Relaxed structures from a DFT study of the reaction Me* → CH2* + H* (ligand's decomposition on a metal; following CH4 → Me* + H) on bare Ru(0001)

They can include metastable forms and reference structures, such as a clean host or a free molecule. Learned potentials proposed many of the starting structures, and made any amorphous part.

A slab (CH3Ru64), relaxed in r2SCAN+rVV10 with the first 32 atoms held:
68
Lattice="10.788 0 0 -5.394 9.3427 0 0 0 22.5" pbc="T T F"
Ru 0 1.557 6
Ru 2.697 1.557 6
Ru 5.394 1.557 6
Ru 8.091 1.557 6
Ru -1.348 3.893 6
Ru 1.349 3.893 6
Ru 4.046 3.893 6
Ru 6.743 3.893 6
Ru -2.697 6.229 6
Ru 0 6.229 6
Ru 2.697 6.229 6
Ru 5.394 6.229 6
Ru -4.045 8.564 6
Ru -1.348 8.564 6
Ru 1.349 8.564 6
Ru 4.046 8.564 6
Ru 1.349 0.779 8.126
Ru 4.045 0.779 8.126
Ru 6.743 0.779 8.126
Ru 9.44 0.779 8.126
Ru 0 3.114 8.126
Ru 2.697 3.114 8.126
Ru 5.394 3.114 8.126
Ru 8.091 3.114 8.126
Ru -1.348 5.45 8.126
Ru 1.349 5.45 8.126
Ru 4.046 5.45 8.126
Ru 6.743 5.45 8.126
Ru -2.697 7.786 8.126
Ru 0 7.786 8.126
Ru 2.697 7.786 8.126
Ru 5.394 7.786 8.126
Ru -1.352 3.892 10.247
Ru 1.347 3.9 10.247
Ru 4.046 3.893 10.248
Ru 0.002 6.228 10.247
Ru 2.69 6.225 10.247
Ru 1.346 8.567 10.247
Ru -0.005 1.556 10.26
Ru 2.697 1.555 10.258
Ru 5.393 1.559 10.256
Ru 8.087 1.559 10.256
Ru 6.74 3.892 10.256
Ru -2.702 6.229 10.259
Ru 5.394 6.229 10.259
Ru -4.048 8.565 10.251
Ru -1.35 8.568 10.26
Ru 4.045 8.569 10.258
Ru 1.346 0.781 12.301
Ru 4.045 0.783 12.308
Ru 6.74 0.779 12.307
Ru 9.432 0.783 12.309
Ru -0.007 3.094 12.296
Ru 2.699 3.092 12.294
Ru 5.391 3.116 12.307
Ru 8.089 3.116 12.307
Ru 6.738 5.449 12.309
Ru -1.373 5.459 12.294
Ru 1.345 5.452 12.338
Ru 4.064 5.459 12.295
Ru -2.7 7.787 12.301
Ru -0.02 7.802 12.296
Ru 2.711 7.802 12.294
Ru 5.391 7.787 12.301
C 1.341 5.46 14.467
H 2.189 4.882 14.848
H 0.415 5.015 14.845
H 1.417 6.484 14.845

A slab (CH3Ru64), relaxed in r2SCAN+rVV10 with the first 32 atoms held:
68
Lattice="10.788 0 0 -5.394 9.3427 0 0 0 22.5" pbc="T T F"
Ru 0 1.557 6
Ru 2.697 1.557 6
Ru 5.394 1.557 6
Ru 8.091 1.557 6
Ru -1.348 3.893 6
Ru 1.348 3.893 6
Ru 4.045 3.893 6
Ru 6.743 3.893 6
Ru -2.697 6.228 6
Ru 0 6.228 6
Ru 2.697 6.228 6
Ru 5.394 6.228 6
Ru -4.045 8.564 6
Ru -1.348 8.564 6
Ru 1.348 8.564 6
Ru 4.045 8.564 6
Ru 1.348 0.779 8.126
Ru 4.045 0.779 8.126
Ru 6.743 0.779 8.126
Ru 9.44 0.779 8.126
Ru 0 3.114 8.126
Ru 2.697 3.114 8.126
Ru 5.394 3.114 8.126
Ru 8.091 3.114 8.126
Ru -1.348 5.45 8.126
Ru 1.348 5.45 8.126
Ru 4.045 5.45 8.126
Ru 6.743 5.45 8.126
Ru -2.697 7.786 8.126
Ru 0 7.786 8.126
Ru 2.697 7.786 8.126
Ru 5.394 7.786 8.126
Ru 1.346 3.884 10.248
Ru 6.74 3.894 10.249
Ru -1.359 8.571 10.247
Ru 4.052 8.571 10.247
Ru -0.006 1.561 10.258
Ru 2.699 1.56 10.258
Ru 5.392 1.554 10.253
Ru 8.089 1.554 10.253
Ru -1.347 3.896 10.253
Ru 4.04 3.897 10.253
Ru -2.695 6.232 10.253
Ru -0.007 6.227 10.254
Ru 2.699 6.228 10.253
Ru 5.387 6.232 10.252
Ru -4.048 8.561 10.257
Ru 1.346 8.571 10.253
Ru 1.347 0.782 12.304
Ru 4.037 0.79 12.301
Ru 6.74 0.818 12.301
Ru 9.442 0.791 12.302
Ru -0.007 3.106 12.302
Ru 2.699 3.105 12.302
Ru 5.391 3.116 12.302
Ru 8.087 3.115 12.3
Ru -1.384 5.434 12.3
Ru 4.076 5.434 12.3
Ru 1.344 5.475 12.328
Ru 6.738 5.453 12.302
Ru -2.711 7.787 12.302
Ru 0.016 7.776 12.328
Ru 2.673 7.777 12.328
Ru 5.402 7.787 12.301
C 1.347 7.009 14.02
H 1.348 5.979 14.449
H 0.458 7.521 14.456
H 2.238 7.521 14.453

A slab (CH3Ru64), relaxed in r2SCAN+rVV10 with the first 32 atoms held:
68
Lattice="10.788 0 0 -5.394 9.3427 0 0 0 22.5" pbc="T T F"
Ru 0 1.557 6
Ru 2.697 1.557 6
Ru 5.394 1.557 6
Ru 8.091 1.557 6
Ru -1.348 3.893 6
Ru 1.348 3.893 6
Ru 4.045 3.893 6
Ru 6.743 3.893 6
Ru -2.697 6.228 6
Ru 0 6.228 6
Ru 2.697 6.228 6
Ru 5.394 6.228 6
Ru -4.045 8.564 6
Ru -1.348 8.564 6
Ru 1.348 8.564 6
Ru 4.045 8.564 6
Ru 1.348 0.779 8.126
Ru 4.045 0.779 8.126
Ru 6.743 0.779 8.126
Ru 9.44 0.779 8.126
Ru 0 3.114 8.126
Ru 2.697 3.114 8.126
Ru 5.394 3.114 8.126
Ru 8.091 3.114 8.126
Ru -1.348 5.45 8.126
Ru 1.348 5.45 8.126
Ru 4.045 5.45 8.126
Ru 6.743 5.45 8.126
Ru -2.697 7.786 8.126
Ru 0 7.786 8.126
Ru 2.697 7.786 8.126
Ru 5.394 7.786 8.126
Ru 4.039 3.889 10.244
Ru 6.736 3.893 10.248
Ru 0.007 6.236 10.216
Ru -4.049 8.572 10.245
Ru -0.001 1.55 10.252
Ru 2.691 1.559 10.254
Ru 5.391 1.556 10.255
Ru 8.086 1.561 10.255
Ru -1.359 3.892 10.259
Ru 1.343 3.904 10.251
Ru -2.705 6.225 10.258
Ru 2.688 6.228 10.266
Ru 5.392 6.229 10.261
Ru -1.344 8.557 10.257
Ru 1.337 8.564 10.255
Ru 4.051 8.569 10.257
Ru 1.353 0.787 12.3
Ru 4.053 0.756 12.305
Ru 6.737 0.77 12.307
Ru 9.426 0.797 12.301
Ru -0.008 3.072 12.293
Ru 2.674 3.142 12.302
Ru 5.388 3.115 12.3
Ru 8.082 3.115 12.299
Ru -1.379 5.439 12.33
Ru 4.029 5.436 12.325
Ru 6.744 5.445 12.301
Ru -2.739 7.803 12.294
Ru 2.718 7.819 12.314
Ru 5.407 7.788 12.322
Ru 1.395 5.398 12.381
Ru -0.013 7.866 12.382
H 4.057 7.008 13.389
C 0.052 6.262 13.681
H -0.956 5.695 14.057
H 0.457 6.486 14.675

A slab (CH3Ru64), relaxed in r2SCAN+rVV10 with the first 32 atoms held:
68
Lattice="10.788 0 0 -5.394 9.3427 0 0 0 22.5" pbc="T T F"
Ru 0 1.557 6
Ru 2.697 1.557 6
Ru 5.394 1.557 6
Ru 8.091 1.557 6
Ru -1.348 3.893 6
Ru 1.348 3.893 6
Ru 4.045 3.893 6
Ru 6.743 3.893 6
Ru -2.697 6.228 6
Ru 0 6.228 6
Ru 2.697 6.228 6
Ru 5.394 6.228 6
Ru -4.045 8.564 6
Ru -1.348 8.564 6
Ru 1.348 8.564 6
Ru 4.045 8.564 6
Ru 1.348 0.779 8.126
Ru 4.045 0.779 8.126
Ru 6.743 0.779 8.126
Ru 9.44 0.779 8.126
Ru 0 3.114 8.126
Ru 2.697 3.114 8.126
Ru 5.394 3.114 8.126
Ru 8.091 3.114 8.126
Ru -1.348 5.45 8.126
Ru 1.348 5.45 8.126
Ru 4.045 5.45 8.126
Ru 6.743 5.45 8.126
Ru -2.697 7.786 8.126
Ru 0 7.786 8.126
Ru 2.697 7.786 8.126
Ru 5.394 7.786 8.126
Ru 1.345 3.884 10.248
Ru 6.742 3.896 10.246
Ru -2.696 6.233 10.25
Ru 5.392 6.234 10.245
Ru 1.347 8.556 10.215
Ru 4.033 8.564 10.246
Ru 0.004 1.562 10.252
Ru 2.689 1.561 10.256
Ru 5.394 1.565 10.261
Ru 8.09 1.567 10.255
Ru -1.355 3.895 10.254
Ru 4.045 3.892 10.253
Ru -0.001 6.237 10.261
Ru 2.695 6.236 10.264
Ru -4.049 8.568 10.255
Ru -1.342 8.565 10.256
Ru 1.342 0.771 12.301
Ru 4.009 0.805 12.298
Ru 6.74 0.808 12.329
Ru 9.472 0.803 12.294
Ru -0.012 3.124 12.297
Ru 2.701 3.105 12.3
Ru 5.385 3.13 12.297
Ru 8.086 3.121 12.299
Ru 1.326 5.403 12.32
Ru 4.061 5.446 12.325
Ru -1.341 5.464 12.305
Ru 6.733 5.457 12.296
Ru -2.679 7.787 12.304
Ru 5.373 7.797 12.302
Ru -0.081 7.763 12.381
Ru 2.739 7.783 12.42
H 2.726 6.2 13.397
C 1.313 8.535 13.705
H 6.717 0.357 14.061
H 1.246 8.094 14.705

A slab (CH3Ru64), relaxed in r2SCAN+rVV10 with the first 32 atoms held:
68
Lattice="10.788 0 0 -5.394 9.3427 0 0 0 22.5" pbc="T T F"
Ru 0 1.557 6
Ru 2.697 1.557 6
Ru 5.394 1.557 6
Ru 8.091 1.557 6
Ru -1.348 3.893 6
Ru 1.348 3.893 6
Ru 4.045 3.893 6
Ru 6.743 3.893 6
Ru -2.697 6.228 6
Ru 0 6.228 6
Ru 2.697 6.228 6
Ru 5.394 6.228 6
Ru -4.045 8.564 6
Ru -1.348 8.564 6
Ru 1.348 8.564 6
Ru 4.045 8.564 6
Ru 1.348 0.779 8.126
Ru 4.045 0.779 8.126
Ru 6.743 0.779 8.126
Ru 9.44 0.779 8.126
Ru 0 3.114 8.126
Ru 2.697 3.114 8.126
Ru 5.394 3.114 8.126
Ru 8.091 3.114 8.126
Ru -1.348 5.45 8.126
Ru 1.348 5.45 8.126
Ru 4.045 5.45 8.126
Ru 6.743 5.45 8.126
Ru -2.697 7.786 8.126
Ru 0 7.786 8.126
Ru 2.697 7.786 8.126
Ru 5.394 7.786 8.126
Ru 6.739 3.889 10.247
Ru -0.012 6.236 10.245
Ru 2.705 6.238 10.248
Ru -1.365 8.569 10.223
Ru 4.054 8.568 10.217
Ru -0.005 1.562 10.26
Ru 2.698 1.563 10.253
Ru 5.39 1.554 10.25
Ru 8.095 1.552 10.257
Ru -1.348 3.89 10.257
Ru 1.345 3.88 10.255
Ru 4.042 3.893 10.253
Ru -2.696 6.23 10.254
Ru 5.388 6.232 10.256
Ru -4.048 8.56 10.251
Ru 1.346 8.561 10.252
Ru 1.338 0.784 12.3
Ru 4.041 0.795 12.321
Ru 6.752 0.816 12.301
Ru 9.433 0.767 12.299
Ru -0.011 3.092 12.304
Ru 2.708 3.087 12.298
Ru 5.391 3.105 12.301
Ru 8.084 3.11 12.301
Ru -1.39 5.421 12.303
Ru 4.079 5.437 12.302
Ru 6.742 5.449 12.297
Ru 1.343 5.462 12.326
Ru -2.72 7.775 12.323
Ru 5.394 7.781 12.296
Ru 0.039 7.748 12.397
Ru 2.66 7.757 12.37
H -1.313 8.548 13.385
C 1.369 7.067 13.83
H 1.355 5.919 14.131
H 1.404 7.505 14.83

A slab (CH3Ru64), relaxed in r2SCAN+rVV10 with the first 32 atoms held:
68
Lattice="10.788 0 0 -5.394 9.3427 0 0 0 22.5" pbc="T T F"
Ru 0 1.557 6
Ru 2.697 1.557 6
Ru 5.394 1.557 6
Ru 8.091 1.557 6
Ru -1.348 3.893 6
Ru 1.348 3.893 6
Ru 4.045 3.893 6
Ru 6.743 3.893 6
Ru -2.697 6.228 6
Ru 0 6.228 6
Ru 2.697 6.228 6
Ru 5.394 6.228 6
Ru -4.045 8.564 6
Ru -1.348 8.564 6
Ru 1.348 8.564 6
Ru 4.045 8.564 6
Ru 1.348 0.779 8.126
Ru 4.045 0.779 8.126
Ru 6.743 0.779 8.126
Ru 9.44 0.779 8.126
Ru 0 3.114 8.126
Ru 2.697 3.114 8.126
Ru 5.394 3.114 8.126
Ru 8.091 3.114 8.126
Ru -1.348 5.45 8.126
Ru 1.348 5.45 8.126
Ru 4.045 5.45 8.126
Ru 6.743 5.45 8.126
Ru -2.697 7.786 8.126
Ru 0 7.786 8.126
Ru 2.697 7.786 8.126
Ru 5.394 7.786 8.126
Ru 1.346 3.884 10.249
Ru 6.74 3.895 10.249
Ru 5.387 6.234 10.25
Ru -4.051 8.57 10.248
Ru 1.349 8.558 10.214
Ru 0.006 1.563 10.258
Ru 2.688 1.562 10.251
Ru 5.394 1.565 10.257
Ru 8.087 1.567 10.265
Ru -1.353 3.892 10.252
Ru 4.046 3.894 10.255
Ru -2.698 6.232 10.254
Ru -0.003 6.237 10.265
Ru 2.692 6.237 10.257
Ru -1.342 8.563 10.254
Ru 4.035 8.564 10.256
Ru 1.35 0.771 12.301
Ru 4.006 0.815 12.296
Ru 6.74 0.802 12.334
Ru 9.471 0.805 12.298
Ru -0.007 3.126 12.3
Ru 2.702 3.12 12.299
Ru 5.39 3.123 12.299
Ru 8.087 3.127 12.301
Ru -1.35 5.44 12.322
Ru 1.353 5.403 12.297
Ru 4.033 5.464 12.304
Ru 6.729 5.452 12.299
Ru -2.696 7.801 12.317
Ru 5.367 7.786 12.304
Ru -0.045 7.774 12.395
Ru 2.759 7.761 12.385
H -1.347 7 13.445
C 1.371 8.504 13.709
H 6.752 0.325 14.062
H 1.407 8.069 14.714
